Relaxed surfaces of MoCu2O4 (C2/c)

Miller indices refer to the conventional cell with roughly a = 12.2 Å, b = 5.8 Å, c = 5.0 Å, beta = 105.7°. A slab's termination, or an adsorbate's site, needn't be the most stable one. Unless it was free, the lattice is the bulk crystal's, which may come from another functional.

A (11-1) slab (8 Cu, 4 Mo and 16 O atoms), relaxed in r2SCAN+U:
28
Lattice="6.7945 0 0 -3.0167 6.7764 0 0 0 21.6613" pbc="T T F"
O -2.375 5.79 7.361
Cu -0.808 4.895 7.615
O 0.699 3.887 7.732
O 2.036 6.526 8.549
Cu 3.347 0.32 8.579
O 1.687 1.11 8.564
Mo 3.788 6.721 8.75
Mo 1.26 2.986 9.143
O 3.016 3.264 9.146
O -0.443 1.863 9.198
Cu 4.693 2.641 9.344
O -2.555 5.874 10.23
Cu -0.997 4.934 10.373
O 0.613 4.058 10.517
O 1.697 1.913 11.162
Cu 3.309 1.04 11.305
O 4.867 0.102 11.451
Cu 4.416 3.333 12.333
O -0.703 2.709 12.539
Mo 1.053 2.987 12.537
O 2.755 4.11 12.474
Mo 2.304 6.027 12.929
O 0.627 4.861 13.117
Cu -1.033 5.651 13.102
O -2.739 6.22 13.131
O 1.619 2.086 13.947
Cu 3.123 1.075 14.066
O 4.69 0.179 14.32

A (11-1) slab with CO added as an adsorbate (1 C, 8 Cu, 4 Mo and 17 O atoms), relaxed in r2SCAN+U with the first 11 atoms held:
30
Lattice="6.7945 0 0 -3.0167 6.7764 0 0 0 21.6613" pbc="T T F"
O -2.345 5.839 6.092
Cu -0.798 4.924 6.35
O 0.685 3.915 6.561
O 1.71 1.147 7.267
O 2.047 6.509 7.259
Cu 3.363 0.333 7.36
Mo 3.788 6.738 7.491
Mo 1.311 2.972 7.916
O 3.055 3.309 7.907
O -0.427 1.85 7.955
Cu 4.709 2.631 8.133
O -2.518 5.908 8.97
Cu -0.995 4.914 9.16
O 0.606 4.012 9.301
Cu 3.366 1.026 9.946
O 1.746 1.884 9.875
O 4.854 0.017 10.203
Cu 4.448 3.317 11.051
O 2.755 4.068 11.214
O -0.679 2.63 11.284
Mo 1.088 2.918 11.278
Mo 2.252 5.986 11.711
O 0.609 4.774 11.924
Cu -1.11 5.47 11.91
O 4.011 6.17 11.99
O 1.723 1.985 12.621
O 4.494 0.185 12.967
Cu 2.658 0.564 13.529
C -1.034 6.516 14.971
O -1.491 5.939 15.836

A (11-1) slab with CO added as an adsorbate (1 C, 8 Cu, 4 Mo and 17 O atoms), relaxed in r2SCAN+U with the first 11 atoms held:
30
Lattice="6.7945 0 0 -3.0167 6.7764 0 0 0 21.6613" pbc="T T F"
O -2.345 5.839 6.092
Cu -0.798 4.924 6.35
O 0.685 3.915 6.561
O 1.71 1.147 7.267
O 2.047 6.509 7.259
Cu 3.363 0.333 7.36
Mo 3.788 6.738 7.491
Mo 1.311 2.972 7.916
O 3.055 3.309 7.907
O -0.427 1.85 7.955
Cu 4.709 2.631 8.133
O -2.528 5.899 8.971
Cu -0.952 4.995 9.177
O 0.608 4.029 9.299
Cu 3.303 0.958 9.915
O 1.732 1.9 9.852
O 4.852 0.047 10.197
Cu 4.435 3.348 11.002
O 2.737 4.096 11.192
O -0.701 2.636 11.255
Mo 1.063 2.94 11.261
Mo 2.243 6 11.702
O 0.597 4.781 11.928
Cu -1.123 5.491 11.867
O 3.992 6.19 12.023
O 1.701 1.996 12.591
O 4.482 0.202 12.956
Cu 2.654 0.583 13.509
C -1.109 6.536 14.919
O -1.614 5.939 15.741

A (11-1) slab with H2O added as an adsorbate (8 Cu, 2 H, 4 Mo and 17 O atoms), relaxed in r2SCAN+U with the first 11 atoms held:
31
Lattice="6.7945 0 0 -3.0167 6.7764 0 0 0 21.6613" pbc="T T F"
O -2.345 5.839 6.092
Cu -0.798 4.924 6.35
O 0.685 3.915 6.561
O 1.71 1.147 7.267
O 2.047 6.509 7.259
Cu 3.363 0.333 7.36
Mo 3.788 6.738 7.491
Mo 1.311 2.972 7.916
O 3.055 3.309 7.907
O -0.427 1.85 7.955
Cu 4.709 2.631 8.133
O -2.527 5.903 8.969
Cu -0.988 4.934 9.138
O 0.613 4.034 9.293
O 1.726 1.909 9.887
Cu 3.331 1.029 10.055
O 4.883 0.095 10.223
Cu 4.433 3.326 11.087
O 2.774 4.107 11.225
O -0.692 2.688 11.297
Mo 1.063 2.983 11.268
Mo 2.309 6.012 11.698
Cu -1.026 5.614 11.823
O 0.642 4.846 11.883
O -2.726 6.208 11.915
O 1.649 2.077 12.659
Cu 3.09 0.965 12.944
O 4.734 0.144 13.116
H 0.902 0.152 14.197
O 1.768 0.056 14.616
H -1.182 5.906 14.867

A (11-1) slab with H2O added as an adsorbate (8 Cu, 2 H, 4 Mo and 17 O atoms), relaxed in r2SCAN+U with the first 11 atoms held:
31
Lattice="6.7945 0 0 -3.0167 6.7764 0 0 0 21.6613" pbc="T T F"
O -2.345 5.839 6.092
Cu -0.798 4.924 6.35
O 0.685 3.915 6.561
O 1.71 1.147 7.267
O 2.047 6.509 7.259
Cu 3.363 0.333 7.36
Mo 3.788 6.738 7.491
Mo 1.311 2.972 7.916
O 3.055 3.309 7.907
O -0.427 1.85 7.955
Cu 4.709 2.631 8.133
O -2.527 5.913 8.971
Cu -0.98 4.955 9.133
O 0.609 4.037 9.288
O 1.733 1.91 9.901
Cu 3.337 1.004 10.05
O 4.873 0.061 10.331
Cu 4.441 3.339 11.009
O 2.783 4.131 11.106
Mo 1.065 3.024 11.245
O -0.683 2.706 11.264
Mo 2.388 5.998 11.791
O 0.646 4.849 11.887
Cu -0.979 5.684 11.859
O -2.661 6.288 11.889
O 1.677 2.232 12.735
Cu 3.127 1.148 12.836
O 4.678 0.249 13.085
H 2.38 3.81 13.684
O 2.759 4.699 13.804
H 2.177 5.161 14.418

A (11-1) slab with H2O added as an adsorbate (8 Cu, 2 H, 4 Mo and 17 O atoms), relaxed in r2SCAN+U with the first 11 atoms held:
31
Lattice="6.7945 0 0 -3.0167 6.7764 0 0 0 21.6613" pbc="T T F"
O -2.345 5.839 6.092
Cu -0.798 4.924 6.35
O 0.685 3.915 6.561
O 1.71 1.147 7.267
O 2.047 6.509 7.259
Cu 3.363 0.333 7.36
Mo 3.788 6.738 7.491
Mo 1.311 2.972 7.916
O 3.055 3.309 7.907
O -0.427 1.85 7.955
Cu 4.709 2.631 8.133
O -2.539 5.903 8.971
Cu -0.94 5.042 9.164
O 0.603 4.048 9.289
O 1.714 1.922 9.872
Cu 3.263 0.928 10.013
O 4.839 0.055 10.318
Cu 4.411 3.346 10.966
O 2.755 4.145 11.086
O -0.724 2.682 11.232
Mo 1.015 3.032 11.222
Cu -1.002 5.686 11.795
Mo 2.374 5.991 11.771
O 0.615 4.824 11.901
O -2.684 6.313 11.884
O 1.658 2.203 12.675
Cu 3.118 1.143 12.821
O 4.649 0.22 13.079
H 2.362 3.806 13.657
O 2.749 4.69 13.783
H 2.175 5.152 14.405

A (11-1) slab (8 Cu, 4 Mo and 16 O atoms), relaxed in r2SCAN+U with the first 11 atoms held:
28
Lattice="6.7945 0 0 -3.0167 6.7764 0 0 0 21.6613" pbc="T T F"
O -2.345 5.839 6.092
Cu -0.798 4.924 6.35
O 0.685 3.915 6.561
O 1.71 1.147 7.267
O 2.047 6.509 7.259
Cu 3.363 0.333 7.36
Mo 3.788 6.738 7.491
Mo 1.311 2.972 7.916
O 3.055 3.309 7.907
O -0.427 1.85 7.955
Cu 4.709 2.631 8.133
O -2.54 5.893 8.969
Cu -0.944 5.024 9.163
O 0.605 4.042 9.298
O 1.711 1.927 9.858
Cu 3.261 0.945 9.995
O 4.858 0.081 10.193
Cu 4.401 3.341 11.021
O -0.739 2.662 11.25
Mo 1.006 2.997 11.24
O 2.742 4.12 11.199
Mo 2.306 6.007 11.669
Cu -1.047 5.633 11.802
O 0.607 4.822 11.891
O -2.747 6.236 11.902
O 1.63 2.053 12.595
Cu 3.112 1.041 12.809
O 4.66 0.128 13.068
